Relaxed crystal structures

LiCaN (Cmcm), relaxed in r2SCAN:
{"group": "Cmcm", "cell": {"a": 4.764, "b": 10.429, "c": 3.655}, "sites": [["Li", "4c", 0, 0.0511, 0.25], ["Ca", "4c", 0, 0.3061, 0.25], ["N", "4c", 0, 0.8541, 0.25]]}
